Relaxed crystal structures

Be2B3N7 (P-62m), relaxed in r2SCAN+rVV10:
{"group": "P-62m", "cell": {"a": 4.413, "c": 6.333}, "sites": [["Be", "2c", "1/3", "2/3", 0], ["B", "3g", 0.3329, 0, 0.5], ["N", "1a", 0, 0, 0], ["N", "1b", 0, 0, 0.5], ["N", "2d", "1/3", "2/3", 0.5], ["N", "3f", 0.7064, 0, 0]]}

NaB12N12(N3) (Amm2), relaxed in r2SCAN+rVV10:
{"group": "Amm2", "cell": {"a": 12.619, "b": 4.998, "c": 8.673}, "sites": [["Na", "2a", 0, 0, 0], ["B", "2b", 0.5, 0, 0.12], ["B", "2b", 0.5, 0, 0.6199], ["B", "4c", 0.2393, 0, 0.2857], ["B", "4c", 0.242, 0, 0.7857], ["B", "4e", 0.5, 0.2499, 0.3699], ["B", "8f", 0.2423, 0.2492, 0.5362], ["N", "2a", 0, 0, 0.2549], ["N", "2a", 0, 0, 0.3896], ["N", "2a", 0, 0, 0.5261], ["N", "2b", 0.5, 0, 0.4533], ["N", "2b", 0.5, 0, 0.9533], ["N", "4c", 0.2412, 0, 0.119], ["N", "4c", 0.2457, 0, 0.6197], ["N", "4e", 0.5, 0.25, 0.2033], ["N", "8f", 0.2397, 0.25, 0.3695]]}

KB15N15(N3) (Pm), relaxed in r2SCAN+rVV10:
{"group": "Pm", "cell": {"a": 6.617, "b": 12.707, "c": 4.33, "beta": 109.13}, "sites": [["K", "1a", -0.1735, 0, -0.2889], ["N", "1a", 0.2249, 0, 0.703], ["N", "1a", 0.3963, 0, 0.8968], ["N", "1a", 0.5703, 0, 1.09], ["B", "2c", 0.0005, 0.2433, 0.3331], ["B", "2c", 0.2005, 0.2429, 0.9332], ["B", "2c", 0.3997, 0.2426, 0.5335], ["B", "2c", 0.5996, 0.2421, 0.1328], ["B", "2c", 0.7998, 0.2457, 0.7331], ["N", "2c", -0.0003, 0.2437, 0.6664], ["N", "2c", 0.2, 0.2429, 0.2662], ["N", "2c", 0.4001, 0.244, 0.8665], ["N", "2c", 0.6001, 0.2429, 0.4671], ["N", "2c", 0.8003, 0.2433, 0.0665], ["B", "1b", 0, 0.5, 0.6667], ["B", "1b", 0.2, 0.5, 0.2668], ["B", "1b", 0.4, 0.5, 0.8667], ["B", "1b", 0.5999, 0.5, 0.4667], ["B", "1b", 0.8, 0.5, 0.0667], ["N", "1b", -0.0001, 0.5, 0.0001], ["N", "1b", 0.2, 0.5, 0.6001], ["N", "1b", 0.4, 0.5, 0.2001], ["N", "1b", 0.6, 0.5, 0.8001], ["N", "1b", 0.8, 0.5, 0.4001]]}

RbB18N18(N3) (Pm), relaxed in r2SCAN+rVV10:
{"group": "Pm", "cell": {"a": 4.999, "b": 12.716, "c": 6.614, "beta": 100.88}, "sites": [["Rb", "1a", 0.4546, 0, 0.7901], ["N", "1a", 1.0055, 0, 0.0205], ["N", "1a", 0.1099, 0, 0.1964], ["N", "1a", 0.2143, 0, 0.3703], ["B", "2c", -0.0002, 0.2418, 0.0006], ["B", "2c", 0.4998, 0.2443, 0.0006], ["B", "2c", 0.3326, 0.2419, 0.3334], ["B", "2c", 0.8333, 0.2426, 0.3332], ["B", "2c", 0.1661, 0.2448, 0.6666], ["B", "2c", 0.6666, 0.2453, 0.6666], ["N", "2c", 0.0552, 0.2433, 0.2223], ["N", "2c", 0.5553, 0.2421, 0.2224], ["N", "2c", 0.3888, 0.2442, 0.5561], ["N", "2c", 0.8886, 0.2441, 0.5557], ["N", "2c", 0.2222, 0.2434, 0.8888], ["N", "2c", 0.7215, 0.2438, 0.8889], ["B", "1b", 0.0556, 0.5, 0.2222], ["B", "1b", 0.5556, 0.5, 0.2222], ["B", "1b", 0.3889, 0.5, 0.5555], ["B", "1b", 0.889, 0.5, 0.5555], ["B", "1b", 0.2223, 0.5, 0.8889], ["B", "1b", 0.7223, 0.5, 0.8889], ["N", "1b", 0.1112, 0.5, 0.4444], ["N", "1b", 0.6112, 0.5, 0.4444], ["N", "1b", 0.4445, 0.5, 0.7778], ["N", "1b", 0.9445, 0.5, 0.7777], ["N", "1b", 0.2779, 0.5, 0.1111], ["N", "1b", 0.7778, 0.5, 0.1111]]}

KB12N12(N3) (P1), relaxed in r2SCAN+rVV10:
{"group": "P1", "cell": {"a": 4.996, "b": 6.609, "c": 9.456, "alpha": 81.35, "beta": 90, "gamma": 100.92}, "sites": [["K", "1a", 0.4477, 0.7899, -0.0017], ["N", "1a", 0.0086, 0.0247, 0.0005], ["N", "1a", 0.103, 0.2031, 0.0003], ["N", "1a", 0.1973, 0.3794, 0.0003], ["B", "1a", 0.9822, 0.9288, 0.3217], ["B", "1a", 0.482, 0.928, 0.3252], ["B", "1a", 0.3148, 0.2613, 0.3232], ["B", "1a", 0.8157, 0.2609, 0.3241], ["B", "1a", 0.1482, 0.5936, 0.3264], ["B", "1a", 0.6487, 0.5936, 0.327], ["N", "1a", 0.0374, 0.1496, 0.3254], ["N", "1a", 0.5375, 0.1503, 0.3231], ["N", "1a", 0.371, 0.4833, 0.3259], ["N", "1a", 0.8707, 0.4828, 0.3261], ["N", "1a", 0.2045, 0.8165, 0.3239], ["N", "1a", 0.7037, 0.8164, 0.3243], ["B", "1a", 0.018, 0.0721, 0.6771], ["B", "1a", 0.5181, 0.0729, 0.6737], ["B", "1a", 0.3507, 0.4051, 0.676], ["B", "1a", 0.8517, 0.4052, 0.675], ["B", "1a", 0.1845, 0.739, 0.6725], ["B", "1a", 0.6851, 0.7392, 0.6719], ["N", "1a", 0.0735, 0.2944, 0.6741], ["N", "1a", 0.5734, 0.2941, 0.6764], ["N", "1a", 0.4072, 0.6284, 0.6732], ["N", "1a", 0.907, 0.6281, 0.6729], ["N", "1a", 0.2405, 0.9607, 0.6753], ["N", "1a", 0.7397, 0.9608, 0.6749]]}

KB18N18(N3) (Pm), relaxed in r2SCAN+rVV10:
{"group": "Pm", "cell": {"a": 4.997, "b": 12.597, "c": 6.611, "beta": 100.91}, "sites": [["K", "1a", 0.4476, 0, 0.7899], ["N", "1a", 0.0087, 0, 0.0253], ["N", "1a", 0.1028, 0, 0.2037], ["N", "1a", 0.1967, 0, 0.3799], ["B", "2c", 0.0001, 0.2389, 0.0004], ["B", "2c", 0.5002, 0.2415, 0.0005], ["B", "2c", 0.3329, 0.2399, 0.3332], ["B", "2c", 0.8337, 0.2406, 0.3331], ["B", "2c", 0.1664, 0.2424, 0.6664], ["B", "2c", 0.667, 0.2428, 0.6664], ["N", "2c", 0.0556, 0.2415, 0.2221], ["N", "2c", 0.5556, 0.2397, 0.2223], ["N", "2c", 0.3892, 0.2419, 0.5559], ["N", "2c", 0.8889, 0.2421, 0.5555], ["N", "2c", 0.2226, 0.2404, 0.8886], ["N", "2c", 0.7218, 0.2407, 0.8887], ["B", "1b", 0.0556, 0.5, 0.222], ["B", "1b", 0.5555, 0.5, 0.222], ["B", "1b", 0.3888, 0.5, 0.5552], ["B", "1b", 0.8889, 0.5, 0.5552], ["B", "1b", 0.2222, 0.5, 0.8887], ["B", "1b", 0.7222, 0.5, 0.8887], ["N", "1b", 0.1111, 0.5, 0.4442], ["N", "1b", 0.6111, 0.5, 0.4442], ["N", "1b", 0.4444, 0.5, 0.7775], ["N", "1b", 0.9444, 0.5, 0.7775], ["N", "1b", 0.2778, 0.5, 0.1108], ["N", "1b", 0.7777, 0.5, 0.1108]]}

CsB12N12(N3) (P1), relaxed in r2SCAN:
{"group": "P1", "cell": {"a": 4.998, "b": 6.611, "c": 10.295, "alpha": 82.02, "beta": 89.99, "gamma": 100.83}, "sites": [["Cs", "1a", 0.4636, 0.7442, -0.0005], ["N", "1a", 0.0323, 0.0454, 0.0015], ["N", "1a", -0.0076, 0.2159, 0.0014], ["N", "1a", -0.0479, 0.3856, 0.0013], ["B", "1a", 0.9819, 0.9268, 0.3294], ["B", "1a", 0.4816, 0.9263, 0.3313], ["B", "1a", 0.3146, 0.2589, 0.3307], ["B", "1a", 0.8152, 0.2594, 0.3307], ["B", "1a", 0.1476, 0.5921, 0.333], ["B", "1a", 0.6486, 0.592, 0.3335], ["N", "1a", 0.0372, 0.1482, 0.3309], ["N", "1a", 0.5372, 0.1483, 0.3306], ["N", "1a", 0.3705, 0.4816, 0.3314], ["N", "1a", 0.8703, 0.481, 0.3341], ["N", "1a", 0.2041, 0.8147, 0.3312], ["N", "1a", 0.7037, 0.8148, 0.3309], ["B", "1a", 0.019, 0.073, 0.6702], ["B", "1a", 0.5188, 0.0734, 0.6683], ["B", "1a", 0.3518, 0.4057, 0.6691], ["B", "1a", 0.8523, 0.4061, 0.669], ["B", "1a", 0.185, 0.74, 0.6666], ["B", "1a", 0.6861, 0.7401, 0.6662], ["N", "1a", 0.0744, 0.2951, 0.669], ["N", "1a", 0.5744, 0.2951, 0.6693], ["N", "1a", 0.4078, 0.6286, 0.6684], ["N", "1a", 0.9079, 0.6293, 0.6657], ["N", "1a", 0.2413, 0.9617, 0.6687], ["N", "1a", 0.7409, 0.9616, 0.669]]}

RbKB24N24(N3)2 (P1), relaxed in r2SCAN+rVV10:
{"group": "P1", "cell": {"a": 4.997, "b": 13.222, "c": 9.524, "alpha": 81.41, "beta": 90.01, "gamma": 100.9}, "sites": [["K", "1a", 0.4427, 0.3967, -0.0015], ["Rb", "1a", 0.4588, 0.8944, -0.0011], ["N", "1a", 0.0175, 0.0172, 0.0009], ["N", "1a", 0.1137, 0.1061, 0.0006], ["N", "1a", 0.2097, 0.194, 0.0005], ["N", "1a", -0.0058, 0.5065, 0.0009], ["N", "1a", 0.087, 0.5958, 0.0008], ["N", "1a", 0.1796, 0.684, 0.0009], ["B", "1a", 0.982, 0.4643, 0.3232], ["B", "1a", 0.4819, 0.464, 0.3265], ["B", "1a", 0.3148, 0.1308, 0.3245], ["B", "1a", 0.8157, 0.1306, 0.3253], ["B", "1a", 0.1482, 0.2969, 0.3273], ["B", "1a", 0.6486, 0.2969, 0.328], ["B", "1a", 0.9822, 0.9644, 0.324], ["B", "1a", 0.4819, 0.964, 0.3275], ["B", "1a", 0.3147, 0.6306, 0.3246], ["B", "1a", 0.8156, 0.6304, 0.3256], ["B", "1a", 0.1481, 0.7968, 0.3286], ["B", "1a", 0.6487, 0.7967, 0.3293], ["N", "1a", 0.0374, 0.0749, 0.3265], ["N", "1a", 0.5375, 0.0752, 0.3247], ["N", "1a", 0.3709, 0.2417, 0.3271], ["N", "1a", 0.8707, 0.2415, 0.327], ["N", "1a", 0.2045, 0.4083, 0.3249], ["N", "1a", 0.7036, 0.4082, 0.3259], ["N", "1a", 0.0373, 0.5748, 0.3266], ["N", "1a", 0.5375, 0.5752, 0.3245], ["N", "1a", 0.3709, 0.7416, 0.3276], ["N", "1a", 0.8707, 0.7414, 0.328], ["N", "1a", 0.2044, 0.9082, 0.3266], ["N", "1a", 0.7037, 0.9082, 0.3268], ["B", "1a", 0.0184, 0.0364, 0.675], ["B", "1a", 0.5184, 0.0368, 0.6717], ["B", "1a", 0.351, 0.2028, 0.6747], ["B", "1a", 0.8519, 0.2028, 0.6739], ["B", "1a", 0.1847, 0.3696, 0.672], ["B", "1a", 0.6852, 0.3698, 0.6713], ["B", "1a", 0.018, 0.5361, 0.6765], ["B", "1a", 0.5183, 0.5365, 0.6734], ["B", "1a", 0.3508, 0.7026, 0.6756], ["B", "1a", 0.8518, 0.7027, 0.6746], ["B", "1a", 0.1847, 0.8698, 0.6711], ["B", "1a", 0.6854, 0.8699, 0.6704], ["N", "1a", 0.0738, 0.1475, 0.673], ["N", "1a", 0.5737, 0.1473, 0.6748], ["N", "1a", 0.4074, 0.3144, 0.6723], ["N", "1a", 0.9072, 0.3142, 0.6722], ["N", "1a", 0.2407, 0.4805, 0.675], ["N", "1a", 0.7399, 0.4806, 0.674], ["N", "1a", 0.0737, 0.6473, 0.6739], ["N", "1a", 0.5736, 0.6472, 0.6761], ["N", "1a", 0.4074, 0.8144, 0.6725], ["N", "1a", 0.9072, 0.8142, 0.672], ["N", "1a", 0.2408, 0.9807, 0.6731], ["N", "1a", 0.7401, 0.9808, 0.6728]]}

RbB18N18(N3) (Pm), relaxed in r2SCAN:
{"group": "Pm", "cell": {"a": 5, "b": 13.385, "c": 6.615, "beta": 100.88}, "sites": [["Rb", "1a", 0.4454, 0, 0.7912], ["N", "1a", 0.005, 0, 0.0301], ["N", "1a", 0.0614, 0, 0.2119], ["N", "1a", 0.1172, 0, 0.3918], ["B", "2c", 0, 0.242, 0.0004], ["B", "2c", 0.5, 0.2438, 0.0004], ["B", "2c", 0.3328, 0.2427, 0.3332], ["B", "2c", 0.8336, 0.2432, 0.3333], ["B", "2c", 0.1662, 0.2445, 0.6664], ["B", "2c", 0.6669, 0.245, 0.6665], ["N", "2c", 0.0555, 0.2436, 0.2222], ["N", "2c", 0.5555, 0.2425, 0.2223], ["N", "2c", 0.3889, 0.2438, 0.5558], ["N", "2c", 0.8888, 0.2451, 0.5556], ["N", "2c", 0.2224, 0.243, 0.8888], ["N", "2c", 0.7218, 0.2434, 0.8888], ["B", "1b", 0.0555, 0.5, 0.2222], ["B", "1b", 0.5555, 0.5, 0.2222], ["B", "1b", 0.3888, 0.5, 0.5555], ["B", "1b", 0.8889, 0.5, 0.5555], ["B", "1b", 0.2222, 0.5, 0.8889], ["B", "1b", 0.7222, 0.5, 0.8889], ["N", "1b", 0.1111, 0.5, 0.4444], ["N", "1b", 0.6111, 0.5, 0.4444], ["N", "1b", 0.4444, 0.5, 0.7778], ["N", "1b", 0.9444, 0.5, 0.7778], ["N", "1b", 0.2778, 0.5, 0.1111], ["N", "1b", 0.7777, 0.5, 0.1111]]}
